Relaxed point defects in TaLiAgAuO4 (P2/c)

Each is one defect in a periodic cell, named by the atoms that it adds and removes. Nearby atoms may have rearranged, and its site needn't be the most stable one. Unless it was free, the lattice is the bulk crystal's, which may come from another functional.

O in place of one Li atom (Ag8Au8Li7O33Ta8, charge -1), loosely relaxed in r2SCAN:
64
Lattice="5.1259 -6.1206 5.1779 5.1259 6.1206 5.1779 -2.8341 0 10.2274" pbc="T T T"
O 0.155 0.722 3.187
Au 2.185 -2.253 3.819
Ag 2.217 0.857 3.827
O 4.226 3.894 4.301
O 4.247 0.693 4.531
O -0.55 -0.667 5.718
Ta 4.849 -5.131 6.431
Ag 1.492 -0.827 6.394
Au 1.521 2.279 6.409
Li 4.779 3.836 6.441
Ta 4.78 0.903 6.451
O 4.193 -3.294 6.582
O 3.493 2.277 6.837
O 3.481 -0.535 7.131
O 3.145 -4.111 7.253
O -1.239 0.665 8.297
O 5.317 0.7 8.37
O 5.35 3.925 8.602
O 5.432 -2.153 8.801
Ag 0.818 0.825 8.94
Au 0.831 -2.246 9.002
Ta 4.071 -0.879 8.982
Ag 7.353 0.845 9.045
Li 4.048 2.326 9.001
Ta 4.031 5.243 8.958
Li 4.145 -3.773 9.09
Au 7.394 -2.246 9.089
O 2.739 3.913 9.386
O 2.789 -2.214 9.452
O 2.842 0.696 9.661
O 9.381 0.696 9.737
O -1.961 -0.678 10.879
O 4.592 -0.612 10.936
O 4.578 2.329 11.023
O 4.672 -3.895 11.159
Ag 0.096 -0.81 11.523
Au 0.22 2.212 11.495
Li 3.34 3.846 11.534
Ta 3.365 -5.222 11.568
Li 3.368 -2.273 11.563
Ag 6.635 -0.8 11.606
Ta 3.371 0.925 11.568
Au 6.468 2.252 11.611
O 2.051 -3.903 11.948
O 2.133 2.304 12.058
O 8.704 -0.661 12.224
O 2.137 -0.608 12.181
O 3.89 0.696 13.477
O 3.941 -2.212 13.678
O 3.992 3.914 13.729
Li 2.699 -3.789 14.149
Au 5.902 -2.253 14.128
Ta 2.63 -0.896 14.135
Li 2.668 2.316 14.121
Ta 2.683 5.226 14.138
Ag 5.903 0.8 14.202
O 1.312 -2.196 14.335
O 7.947 0.667 14.842
O 3.5 -4.113 16.042
O 3.21 -0.579 15.995
O 3.236 2.269 16.272
Ag 5.202 -0.866 16.743
Au 5.203 2.276 16.703
O 7.259 -0.67 17.393

O in place of one Li atom (Ag8Au8Li7O33Ta8, charge -3), loosely relaxed in r2SCAN:
64
Lattice="5.1259 -6.1206 5.1779 5.1259 6.1206 5.1779 -2.8341 0 10.2274" pbc="T T T"
O 0.232 0.619 3.195
Au 2.172 -2.298 3.835
Ag 2.246 0.845 3.849
O 4.132 -2.2 4.195
O 4.243 0.683 4.602
O -0.444 -0.601 5.69
Ag 1.553 -0.978 6.442
Au 1.556 2.279 6.42
Ta 4.543 -4.933 6.477
Ta 4.835 0.913 6.517
Li 4.831 3.888 6.458
O 3.527 2.278 6.86
O 3.537 -0.542 7.176
O 3.948 -3.54 7.424
O -1.077 0.637 8.224
O 5.334 0.734 8.407
O 5.324 3.8 8.606
Ag 7.544 0.749 8.72
O 5.555 -2.016 8.946
Au 0.893 -2.247 9.033
Ta 4.096 -0.863 9.041
Ag 0.896 0.831 8.955
Li 3.957 2.365 8.994
Ta 4.143 5.259 8.972
Li 4.466 -3.74 9.158
Au 7.512 -2.184 9.153
O 2.731 3.97 9.386
O 2.826 -2.156 9.579
O 2.893 0.747 9.67
O -1.91 -0.684 10.911
O 7.848 1.281 10.889
O 4.537 -0.542 11.012
O 4.715 -3.88 11.162
O 4.26 2.585 11.249
Au 6.198 2.171 11.369
Li 2.918 3.845 11.42
Ta 3.396 -5.244 11.539
Au -0.046 2.224 11.483
Li 3.349 -2.249 11.592
Ag 0.079 -0.774 11.58
Ag 6.635 -0.838 11.637
Ta 3.322 0.98 11.641
O 2.12 -3.873 11.945
O 1.88 2.183 12.006
O 2.094 -0.612 12.249
O 8.748 -0.664 12.282
O 3.846 0.738 13.53
O 3.938 -2.168 13.685
O 4.073 3.9 13.796
Li 2.762 -3.817 14.142
Au 5.905 -2.195 14.119
Ag 5.967 0.896 14.066
Ta 2.599 -0.892 14.179
Ta 2.783 5.287 14.221
Li 2.813 2.372 14.253
O 1.511 3.876 14.542
O 7.975 0.659 14.834
O 3.229 -3.932 16.008
O 3.235 -0.571 16.022
O 3.291 2.263 16.274
Ag 5.265 -0.898 16.692
Au 5.274 2.298 16.664
O 7.332 -0.664 17.364
O 6.812 0.723 19.753

O in place of one Li atom (Ag8Au8Li7O33Ta8, charge -2, atomic moments summing to 0.9 μB), relaxed in r2SCAN:
64
Lattice="5.1259 -6.1206 5.1779 5.1259 6.1206 5.1779 -2.8341 0 10.2274" pbc="T T T"
O 0.24 0.645 3.176
Au 2.157 -2.227 3.767
Ag 2.264 0.85 3.838
O 4.271 0.698 4.586
O -0.458 -0.615 5.674
Ta 4.64 -4.999 6.427
Ag 1.55 -0.907 6.424
Au 1.557 2.264 6.445
Ta 4.835 0.897 6.502
Li 4.815 3.864 6.466
O 3.529 2.26 6.876
O 3.545 -0.568 7.166
O 3.906 -3.616 7.479
O -1.117 0.612 8.269
O 5.368 0.693 8.396
O 5.302 3.856 8.548
O 5.537 -2.089 8.919
Ag 7.486 0.749 8.881
Ta 4.106 -0.891 9.021
Ag 0.885 0.812 8.954
Li 3.933 2.375 8.96
Ta 4.119 5.297 8.961
Au 0.917 -2.268 9.065
Li 4.372 -3.774 9.246
Au 7.494 -2.237 9.156
O 2.732 3.99 9.364
O 2.849 -2.184 9.602
O 2.899 0.721 9.646
O -1.956 -0.644 10.915
O 8.085 1.845 10.899
O 4.576 -0.542 10.983
O 4.71 -3.902 11.21
O 4.31 2.519 11.245
Au 6.258 2.286 11.333
Li 2.941 3.807 11.365
Au -0.011 2.241 11.45
Ta 3.392 -5.258 11.574
Li 3.356 -2.277 11.601
Ag 0.073 -0.769 11.552
Ag 6.619 -0.768 11.626
Ta 3.309 0.939 11.613
O 2.105 -3.914 11.995
O 1.906 2.192 11.975
O 2.106 -0.621 12.224
O 8.677 -0.576 12.247
O 3.868 0.715 13.503
O 3.932 -2.205 13.682
O 4.092 3.876 13.846
Li 2.685 -3.816 14.116
Au 5.9 -2.199 14.112
Ag 5.957 0.891 14.102
Ta 2.627 -0.896 14.17
Li 2.795 2.315 14.249
Ta 2.774 5.216 14.198
O 1.282 -2.157 14.372
O 1.498 3.834 14.551
O 7.973 0.687 14.855
O 3.238 -3.923 16.025
O 3.244 -0.587 16.018
O 3.292 2.249 16.29
Ag 5.259 -0.871 16.731
Au 5.264 2.268 16.708
O 7.338 -0.712 17.379
O 6.718 0.634 19.792

O in place of one Ag atom (Ag7Au8Li8O33Ta8, charge +1), loosely relaxed in r2SCAN:
64
Lattice="5.1259 -6.1206 5.1779 5.1259 6.1206 5.1779 -2.8341 0 10.2274" pbc="T T T"
O 0.177 0.684 3.162
Au 2.204 -2.272 3.836
Ag 2.192 0.736 3.898
O 4.167 -2.224 4.267
O 4.157 3.877 4.448
O 4.231 0.733 4.526
O -0.516 -0.67 5.722
Ta 4.779 -5.209 6.436
Li 4.857 -2.273 6.432
Ta 4.838 0.878 6.446
Au 1.533 2.287 6.415
Ag 1.499 -0.811 6.466
Li 4.806 3.81 6.457
O 3.479 -3.868 6.805
O 3.477 2.196 6.85
O 3.551 -0.685 7.117
O -1.212 0.699 8.347
O 5.297 0.654 8.396
O 5.359 3.912 8.59
O 5.375 -2.272 8.769
Li 4.063 -3.831 9.049
Au 0.77 -2.271 9.023
Ta 4.048 -0.901 9.017
Ag 0.779 0.822 9.032
Ag 7.341 0.826 9.004
Li 4.056 2.315 8.985
Ta 4.048 5.234 9.003
Au 7.316 -2.344 9.251
O 2.744 -2.222 9.421
O 2.736 3.917 9.366
O 2.807 0.67 9.658
O 9.36 0.657 9.698
O -1.928 -0.631 10.837
O 4.587 -0.628 10.943
O 4.701 -3.9 11.192
O 4.649 2.27 11.175
Au 0.09 2.249 11.442
Ag 0.064 -0.71 11.537
Ta 3.355 -5.225 11.583
Li 3.371 -2.302 11.598
Ag 6.625 -0.747 11.587
Ta 3.357 0.927 11.585
Au 6.627 2.3 11.569
Li 3.323 3.863 11.553
O 2.029 2.275 11.912
O 2.078 -3.876 11.967
O 2.072 -0.601 12.194
O 8.655 -0.638 12.24
O 3.86 0.697 13.485
O 3.943 -2.188 13.662
O 3.929 3.901 13.761
Li 2.653 -3.797 14.085
Au 5.896 -2.217 14.125
Ag 5.931 0.837 14.148
Ta 2.589 5.215 14.071
Ta 2.64 -0.885 14.152
Li 2.642 2.305 14.179
O 7.991 0.707 14.825
O 3.101 -0.66 16.013
O 3.267 -3.893 16.202
O 3.269 2.231 16.291
Au 5.235 2.27 16.718
O 7.34 -0.648 17.384
O 4.922 -2.13 17.568

O in place of one Ag atom (Ag7Au8Li8O33Ta8, charge -1), loosely relaxed in r2SCAN:
64
Lattice="5.1259 -6.1206 5.1779 5.1259 6.1206 5.1779 -2.8341 0 10.2274" pbc="T T T"
O 0.205 0.655 3.148
Au 2.208 -2.239 3.808
Ag 2.249 0.745 3.803
O 4.172 -2.221 4.253
O 4.265 0.688 4.529
O 4.203 3.636 4.587
O -0.466 -0.649 5.663
Ta 4.843 -5.228 6.406
Li 4.819 -2.302 6.415
Ag 1.531 -0.836 6.405
Au 1.524 2.239 6.372
Ta 4.841 0.826 6.454
Li 4.846 3.786 6.455
O 3.483 -3.919 6.812
O 3.457 2.126 6.862
O 3.566 -0.747 7.081
O 8.185 -0.989 8.28
O -1.302 0.677 8.289
O 5.217 0.65 8.407
O 5.36 3.902 8.544
O 5.42 -2.239 8.762
Au 0.632 -2.223 8.937
Li 4.057 -3.85 8.991
Ta 4.039 -0.931 9.016
Ag 0.736 0.797 8.96
Ag 7.292 1.027 9.028
Li 4.044 2.278 8.978
Ta 4.033 5.226 8.964
O 2.655 -2.192 9.339
Au 7.383 -2.458 9.359
O 2.763 3.876 9.384
O 2.796 0.657 9.652
O 9.429 0.806 9.658
O -2.071 -0.681 10.734
O 4.535 -0.697 10.945
O 4.704 -3.896 11.117
O 4.656 2.206 11.16
Ag 0.011 -0.817 11.455
Au 0.088 2.31 11.52
Ta 3.368 -5.243 11.566
Li 3.368 -2.307 11.594
Ta 3.312 0.899 11.566
Au 6.632 2.264 11.588
Li 3.392 3.836 11.597
Ag 6.566 -0.734 11.67
O 2.098 -3.865 11.904
O 2.042 2.248 11.958
O 2.09 -0.641 12.211
O 8.646 -0.643 12.234
O 3.878 0.674 13.49
O 3.961 -2.235 13.676
O 3.762 3.953 13.689
Ta 2.251 5.206 13.959
Li 2.701 -3.822 14.101
Au 5.918 -2.28 14.15
Ta 2.671 -0.903 14.147
Ag 5.933 0.845 14.158
Li 2.712 2.288 14.191
O 8.002 0.697 14.771
O 3.125 -0.712 16.031
O 3.256 -3.837 16.273
O 3.287 2.171 16.31
Au 5.257 2.258 16.68
O 7.386 -0.691 17.196

O in place of one Ag atom (Ag7Au8Li8O33Ta8, charge -3), loosely relaxed in r2SCAN:
64
Lattice="5.1259 -6.1206 5.1779 5.1259 6.1206 5.1779 -2.8341 0 10.2274" pbc="T T T"
O 0.264 0.627 3.126
Au 2.199 -2.275 3.764
Ag 2.326 0.806 3.886
O 4.142 3.991 4.192
O 4.398 0.675 4.566
O -0.507 -0.705 5.683
Li 4.717 3.768 6.306
Ta 4.842 -5.227 6.403
Li 4.769 -2.307 6.448
Ag 1.576 -0.819 6.359
Au 1.699 2.171 6.396
Ta 5.224 0.841 6.531
O 3.528 -3.895 6.849
O 3.666 2.172 6.843
O 3.637 -0.667 7.036
O 7.027 0.633 7.179
O -1.249 0.731 8.243
O 5.324 -2.195 8.621
O 5.057 0.769 8.56
O 5.362 3.917 8.571
Li 3.895 2.297 8.819
Li 3.995 -3.778 8.891
Au 0.792 -2.221 8.867
Ag 0.769 0.819 8.934
Au 7.291 -2.22 9.015
Ta 3.988 -0.839 8.953
Ta 4.056 5.243 8.958
O 2.743 -2.254 9.349
O 2.737 3.911 9.319
Ag 7.245 0.905 9.357
O 2.738 0.642 9.728
O 9.463 0.753 9.662
O -1.949 -0.666 10.769
O 4.563 -0.695 10.923
O 4.813 -3.942 11.159
O 4.703 2.256 11.181
Ta 3.388 -5.172 11.447
Li 3.424 -2.283 11.545
Ag 0.086 -0.796 11.46
Au 0.158 2.208 11.549
Ag 6.62 -0.855 11.592
Ta 3.451 0.888 11.62
Au 6.664 2.3 11.646
Li 3.499 3.843 11.594
O 2.117 -3.824 11.818
O 2.118 2.23 12.001
O 2.103 -0.65 12.15
O 8.702 -0.654 12.186
O 3.912 0.597 13.464
O 3.937 -2.244 13.612
O 3.951 3.971 13.58
Li 2.592 -3.805 13.958
Au 5.899 -2.289 14.042
Ta 2.642 5.282 14.019
Ta 2.608 -0.898 14.063
Li 2.656 2.306 14.12
O 1.323 -2.298 14.382
O 8.078 0.719 14.732
O 3.075 -0.929 15.951
O 3.225 2.451 15.992
O 3.319 -3.905 16.286
Au 5.259 2.514 16.439
Ag 5.299 -1.13 16.535
O 7.329 -0.609 17.274

O in place of one Ag atom (Ag7Au8Li8O33Ta8, charge -2, atomic moments summing to 0.9 μB), loosely relaxed in r2SCAN:
64
Lattice="5.1259 -6.1206 5.1779 5.1259 6.1206 5.1779 -2.8341 0 10.2274" pbc="T T T"
O 0.257 0.628 3.13
Au 2.204 -2.292 3.783
Ag 2.309 0.805 3.875
O 4.147 3.979 4.198
O 4.366 0.68 4.58
O -0.499 -0.71 5.694
Li 4.703 3.799 6.305
Ta 4.838 -5.224 6.412
Li 4.759 -2.294 6.432
Ag 1.565 -0.805 6.36
Au 1.67 2.2 6.407
Ta 5.173 0.896 6.501
O 3.525 -3.886 6.845
O 3.655 2.168 6.832
O 3.609 -0.655 7.04
O -1.255 0.727 8.244
O 5.136 0.727 8.497
O 5.331 -2.212 8.614
O 5.371 3.901 8.566
Li 3.937 2.283 8.829
Li 3.999 -3.801 8.892
Au 0.786 -2.25 8.893
Ag 0.777 0.824 8.933
Au 7.298 -2.239 9.014
Ta 4 -0.866 8.951
Ta 4.057 5.231 8.962
O 2.734 -2.256 9.349
O 2.748 3.897 9.328
Ag 7.245 0.823 9.354
O 2.775 0.643 9.696
O 9.447 0.733 9.672
O -1.933 -0.664 10.774
O 4.573 -0.701 10.914
O 4.792 -3.939 11.169
O 4.713 2.243 11.175
Ta 3.374 -5.185 11.445
Ag 0.092 -0.784 11.479
Au 0.151 2.224 11.528
Li 3.422 -2.29 11.565
Ag 6.62 -0.872 11.614
Ta 3.454 0.884 11.611
Li 3.495 3.83 11.589
Au 6.662 2.293 11.664
O 2.078 -3.843 11.802
O 2.111 2.216 11.981
O 2.11 -0.672 12.156
O 8.706 -0.664 12.191
O 3.9 0.612 13.471
O 3.962 3.963 13.599
O 3.944 -2.239 13.654
Li 2.587 -3.802 13.984
Ta 2.645 5.282 14.023
Au 5.908 -2.279 14.076
Ta 2.631 -0.888 14.075
Li 2.619 2.309 14.075
O 1.33 -2.271 14.408
O 8.073 0.707 14.732
O 3.211 2.465 15.947
O 3.089 -0.854 15.998
O 3.31 -3.898 16.279
Au 5.23 2.474 16.354
Ag 5.276 -1.118 16.588
O 7.327 -0.627 17.278
O 4.321 0.828 17.343

O in place of one Ta atom (Ag8Au8Li8O33Ta7, charge -3), loosely relaxed in r2SCAN:
64
Lattice="5.1259 -6.1206 5.1779 5.1259 6.1206 5.1779 -2.8341 0 10.2274" pbc="T T T"
O 0.289 0.539 3.568
Au 2.179 -2.294 3.836
Ag 2.291 0.774 3.893
O 4.154 -2.192 4.269
O 4.185 3.819 4.37
O 4.307 0.684 4.533
O -0.569 -0.709 5.82
Li 4.744 -2.139 6.425
Ag 1.482 -0.838 6.397
Au 1.461 2.262 6.442
O 4.774 -4.546 6.46
Ta 4.789 0.938 6.46
Li 4.77 3.934 6.458
O 3.438 2.188 6.844
O 3.705 -3.688 7.033
O 3.544 -0.67 7.066
O -1.252 0.671 8.326
O 5.244 0.674 8.384
O 5.35 3.804 8.54
O 5.376 -2.179 8.669
Au 0.647 -2.259 8.869
Ta 4.13 5.294 8.894
Li 4.338 -3.97 8.969
Ta 3.993 -0.924 9.005
Ag 0.783 0.839 8.988
Ag 7.266 0.775 9.006
Li 4.074 2.363 9.048
Au 7.356 -2.29 9.079
O 2.634 -2.167 9.355
O 2.847 0.687 9.649
O 2.859 3.834 9.607
O -1.805 -0.845 10.775
O 4.53 -0.72 10.929
O 4.633 -3.887 11.173
O 4.8 2.095 11.202
Li 3.338 -2.378 11.545
Ag 0.122 -0.811 11.539
Ta 3.362 -5.321 11.569
Ag 6.574 -0.817 11.611
Ta 3.37 0.914 11.573
Au -0.135 2.202 11.558
Au 6.852 2.21 11.581
Li 3.346 3.93 11.569
O 1.917 2.074 11.922
O 2.085 -3.887 11.953
O 2.166 -0.718 12.203
O 8.509 -0.853 12.371
O 3.873 0.673 13.494
O 3.836 3.837 13.52
O 4.053 -2.167 13.81
Ta 2.682 -0.924 14.12
Ag 5.943 0.834 14.136
Li 2.638 2.368 14.106
Li 2.405 -3.96 14.174
Ta 2.579 5.302 14.246
Au 6.041 -2.268 14.288
O 7.975 0.682 14.815
O 3.008 -3.682 16.123
O 3.154 -0.676 16.062
O 3.278 2.208 16.27
Au 5.255 2.265 16.677
Ag 5.207 -0.833 16.759
O 7.268 -0.692 17.305
O 6.436 0.559 19.568

O in place of one Ta atom (Ag8Au8Li8O33Ta7, charge -5), loosely relaxed in r2SCAN:
64
Lattice="5.1259 -6.1206 5.1779 5.1259 6.1206 5.1779 -2.8341 0 10.2274" pbc="T T T"
O 0.389 0.447 3.548
Au 2.183 -2.295 3.811
Ag 2.379 0.695 3.89
O 4.175 3.805 4.359
O 4.352 0.552 4.573
O -0.579 -0.737 5.81
Ag 1.457 -0.807 6.399
Au 1.474 2.258 6.382
Ta 4.772 0.944 6.46
Li 4.781 3.859 6.489
Li 5.029 -2.881 6.707
O 3.442 2.248 6.784
O 3.183 -3.251 6.87
O 3.462 -0.53 7.118
O 4.063 -4.36 7.274
O -1.269 0.658 8.334
O 5.229 0.693 8.407
O 5.351 -2.193 8.624
O 5.331 3.803 8.584
Ta 4.096 5.324 8.822
Li 4.521 -4.012 9.049
Au 7.343 -2.297 9.047
Au 0.64 -2.244 8.962
Ta 3.951 -0.923 8.987
Ag 0.764 0.85 8.965
Ag 7.253 0.836 9.089
Li 4.089 2.356 9.204
O 2.616 -2.139 9.494
O 9.275 0.551 9.461
O 2.86 3.864 9.578
O 2.765 0.638 9.693
O -1.763 -0.832 10.794
O 4.56 -0.668 10.863
O 4.645 -3.952 11.101
O 4.516 2.106 11.215
Au 0.009 2.547 11.245
Ag 6.61 -0.713 11.531
Ta 3.378 -5.357 11.573
Li 3.344 -2.38 11.556
Ag 0.158 -0.807 11.598
Au 6.478 2.348 11.592
Li 3.353 3.836 11.572
Ta 3.228 0.769 11.673
O 2.06 -3.971 11.917
O 1.845 2.013 12.015
O 8.542 -0.973 12.288
O 2.175 -0.824 12.311
O 4.218 -2.078 13.277
O 3.857 0.593 13.559
O 3.833 3.822 13.574
Au 6.104 -2.178 14.043
Ag 5.932 0.868 14.11
Li 2.622 2.308 14.117
Li 2.38 -4.027 14.282
Ta 2.905 -1.217 14.34
Ta 2.578 5.285 14.293
O 1.338 -2.256 14.402
O 7.944 0.606 14.837
O 3.418 -2.98 15.545
O 3.285 -0.5 16.146
O 3.232 2.289 16.304
Au 5.219 2.277 16.693
Ag 5.276 -0.705 16.801
O 7.291 -0.738 17.361

O in place of one Ta atom (Ag8Au8Li8O33Ta7, charge -4, atomic moments summing to 0.9 μB), loosely relaxed in r2SCAN:
64
Lattice="5.1259 -6.1206 5.1779 5.1259 6.1206 5.1779 -2.8341 0 10.2274" pbc="T T T"
O 0.332 0.516 3.515
Au 2.2 -2.293 3.797
Ag 2.347 0.723 3.856
O 4.177 3.812 4.379
O 4.32 0.543 4.578
O -0.577 -0.731 5.809
Ag 1.461 -0.771 6.401
Ta 4.74 0.933 6.447
Au 1.468 2.255 6.411
Li 4.764 3.864 6.477
O 3.252 -3.33 6.636
Li 5.126 -2.607 6.738
O 3.433 2.244 6.829
O 4.097 -4.279 7.092
O 3.483 -0.59 7.119
O -1.277 0.662 8.327
O 5.221 0.688 8.414
O 5.347 -2.217 8.646
O 5.352 3.797 8.585
Au 0.652 -2.257 8.927
Ta 4.124 5.291 8.86
Ta 3.976 -0.897 9.02
Ag 0.754 0.848 8.978
Ag 7.262 0.792 9.04
Li 4.495 -3.998 9.137
Au 7.346 -2.309 9.067
Li 4.07 2.344 9.201
O 2.646 -2.181 9.381
O 9.272 0.559 9.492
O 2.855 3.864 9.595
O 2.756 0.616 9.723
O -1.765 -0.832 10.8
O 4.561 -0.677 10.895
O 4.642 -3.951 11.128
O 4.508 2.115 11.229
Au 0.002 2.529 11.263
Au 6.454 2.332 11.543
Ta 3.355 -5.347 11.571
Li 3.357 -2.39 11.579
Ag 0.16 -0.815 11.584
Ag 6.608 -0.744 11.55
Li 3.363 3.847 11.589
Ta 3.209 0.76 11.707
O 2.046 -3.96 11.899
O 1.835 1.998 12.037
O 8.54 -0.908 12.33
O 2.172 -0.836 12.313
O 4.217 -2.089 13.296
O 3.851 0.584 13.584
O 3.837 3.828 13.582
Au 6.098 -2.191 14.069
Ag 5.935 0.832 14.134
Li 2.652 2.316 14.159
Li 2.397 -4.033 14.276
Ta 2.905 -1.228 14.348
Ta 2.58 5.291 14.298
O 1.339 -2.271 14.407
O 7.981 0.659 14.801
O 3.415 -3.007 15.557
O 3.247 -0.547 16.177
O 3.219 2.257 16.294
Au 5.204 2.267 16.677
Ag 5.265 -0.727 16.79
O 7.284 -0.727 17.358

O in place of one Au atom (Ag8Au7Li8O33Ta8, charge +1), loosely relaxed in r2SCAN:
64
Lattice="5.1259 -6.1206 5.1779 5.1259 6.1206 5.1779 -2.8341 0 10.2274" pbc="T T T"
O 0.169 0.668 3.189
Au 2.176 -2.265 3.879
Ag 2.202 0.84 3.878
O 4.146 -2.21 4.272
O 4.153 3.834 4.296
O 4.253 0.703 4.555
O -0.565 -0.661 5.747
Ta 4.868 -5.156 6.44
Li 4.787 -2.338 6.423
Ag 1.459 -0.808 6.461
Ta 4.785 0.914 6.48
Au 1.484 2.259 6.477
Li 4.738 3.843 6.473
O 3.454 -3.909 6.884
O 3.45 2.202 6.889
O 3.532 -0.679 7.081
O -1.272 0.659 8.325
O 5.293 0.653 8.389
O 5.358 -2.236 8.629
O 5.345 3.895 8.631
Li 3.983 -3.854 8.96
Au 0.758 -2.249 9
Ta 4.024 -0.932 8.964
Li 4.035 2.309 9.024
Ta 4.025 5.234 8.973
Au 7.312 -2.301 9.07
Ag 0.739 0.836 9.119
Ag 7.327 0.805 9.051
O 2.73 -2.248 9.418
O 2.748 3.876 9.44
O 2.837 0.632 9.661
O 9.346 0.643 9.713
O -1.988 -0.677 10.861
O 4.6 -0.679 10.928
O 0.809 2.371 11.103
O 4.654 -3.871 11.205
O 4.668 2.244 11.181
Ta 3.456 0.826 11.549
Ta 3.373 -5.221 11.592
Li 3.316 -2.332 11.554
Ag 6.611 -0.865 11.648
Ag 0.049 -0.815 11.56
Au 6.635 2.241 11.62
Li 3.406 3.871 11.561
O 2.053 2.288 11.711
O 2.044 -3.894 11.941
O 2.111 -0.616 12.202
O 8.611 -0.713 12.29
O 3.843 0.742 13.495
O 3.927 3.905 13.742
O 3.969 -2.157 13.753
Ta 2.601 -0.882 14.133
Ta 2.565 5.216 14.12
Li 2.734 -3.807 14.223
Au 5.925 -2.241 14.202
Ag 5.911 0.802 14.157
Li 2.762 2.328 14.29
O 7.949 0.677 14.837
O 3.149 -0.662 16.043
O 3.166 -3.837 16.185
O 3.244 2.247 16.295
Au 5.213 2.27 16.709
Ag 5.171 -0.923 16.751
O 7.226 -0.674 17.378

O in place of one Au atom (Ag8Au7Li8O33Ta8, charge -1), loosely relaxed in r2SCAN:
64
Lattice="5.1259 -6.1206 5.1779 5.1259 6.1206 5.1779 -2.8341 0 10.2274" pbc="T T T"
O 0.193 0.704 3.182
Ag 2.256 0.89 3.808
Au 2.189 -2.232 3.851
O 4.156 -2.176 4.283
O 4.157 3.881 4.366
O 4.293 0.728 4.539
O -0.566 -0.672 5.736
Li 4.606 -2.318 6.338
Ta 4.882 -5.142 6.44
Ag 1.47 -0.787 6.442
Au 1.507 2.228 6.443
Li 4.751 3.855 6.435
Ta 4.849 0.908 6.468
O 3.46 -3.896 6.88
O 3.48 2.184 6.867
O 3.549 -0.682 7.077
O -1.272 0.7 8.325
O 5.294 0.671 8.39
O 5.353 3.918 8.596
O 5.347 -2.212 8.674
Li 4.032 -3.826 8.998
Au 0.746 -2.217 9.003
Ta 4.017 -0.899 8.983
Ag 7.34 0.84 9.029
Li 4.023 2.325 8.982
Ta 4.036 5.25 8.968
Ag 0.733 0.969 9.148
Au 7.302 -2.267 9.163
O 2.723 -2.209 9.43
O 2.751 3.905 9.402
O 2.854 0.69 9.672
O 9.359 0.684 9.707
O -1.969 -0.619 10.841
O 4.593 -0.683 10.931
O 4.665 -3.908 11.188
O 4.661 2.278 11.177
Ag 0.071 -0.674 11.545
Li 3.337 3.868 11.546
Ta 3.344 -5.234 11.593
Li 3.375 -2.324 11.592
Ag 6.642 -0.777 11.6
Ta 3.46 0.863 11.566
O 0.705 2.01 11.61
Au 6.633 2.285 11.622
O 2.061 -3.87 11.955
O 2.099 2.219 11.992
O 2.139 -0.617 12.203
O 8.663 -0.668 12.267
O 3.906 0.698 13.505
O 3.954 -2.172 13.675
O 3.908 3.941 13.738
Au 5.931 -2.216 14.066
Ta 2.635 -0.861 14.121
Ta 2.55 5.252 14.078
Li 2.702 -3.797 14.175
Ag 5.937 0.845 14.196
Li 2.664 2.335 14.164
O 7.988 0.709 14.815
O 3.167 -0.651 16.035
O 3.15 -3.784 16.16
O 3.258 2.274 16.281
Ag 4.886 -2.057 16.671
Au 5.226 2.314 16.711
O 7.234 -0.656 17.367

O in place of one Au atom (Ag8Au7Li8O33Ta8, charge -3), loosely relaxed in r2SCAN:
64
Lattice="5.1259 -6.1206 5.1779 5.1259 6.1206 5.1779 -2.8341 0 10.2274" pbc="T T T"
O 0.127 0.757 3.218
Ag 2.213 0.883 3.797
Au 2.238 -2.201 3.924
O 4.203 -2.156 4.357
O 4.134 4.007 4.405
O 4.22 0.693 4.528
O -0.575 -0.62 5.761
O 5.961 -3.747 6.074
Li 4.696 -2.219 6.435
Ag 1.503 -0.805 6.409
Ta 4.788 0.919 6.419
Au 1.479 2.3 6.354
Li 4.649 3.887 6.371
Ta 4.776 -5.106 6.475
O 3.331 -3.901 6.841
O 3.452 2.258 6.779
O 3.566 -0.623 7.075
O 5.376 0.72 8.32
O -1.334 0.806 8.317
O 5.373 -2.179 8.61
Ag 0.856 0.913 8.69
O 5.387 3.981 8.658
Au 0.822 -2.13 8.995
Ag 7.366 0.883 9.001
Ta 4.014 5.261 9.009
Li 4.058 -3.742 9.07
Au 7.307 -2.173 9.115
Ta 4.087 -0.796 9.058
Li 4.23 2.325 9.156
O 2.785 -2.16 9.393
O 2.754 3.922 9.406
O 3.029 0.807 9.475
O 9.357 0.799 9.705
O -2.072 -0.561 10.883
O 1.044 0.913 10.904
O 4.52 -0.639 10.951
O 4.62 -3.863 11.139
O 4.515 2.23 11.105
Ta 2.899 0.99 11.514
Ta 3.278 -5.188 11.589
Li 3.41 -2.231 11.62
Ag 6.546 -0.741 11.642
Au 6.464 2.222 11.587
Ag -0.018 -0.947 11.653
Ag 0.083 2.865 11.693
Li 3.555 3.823 11.753
O 1.997 -3.829 11.897
O 2.2 -0.779 12.287
O 8.607 -0.634 12.297
O 2.241 2.551 12.331
O 3.803 0.709 13.479
O 3.97 -2.278 13.766
O 3.982 4.108 13.807
Ag 5.862 0.869 14.115
Li 2.782 2.39 14.144
Ta 2.558 5.338 14.101
Li 2.702 -3.749 14.242
Au 5.924 -2.252 14.188
Ta 2.756 -0.849 14.18
O 7.921 0.706 14.818
O 3.2 -0.57 16.061
O 3.201 2.325 16.217
Au 5.161 2.331 16.651
O 7.216 -0.578 17.397
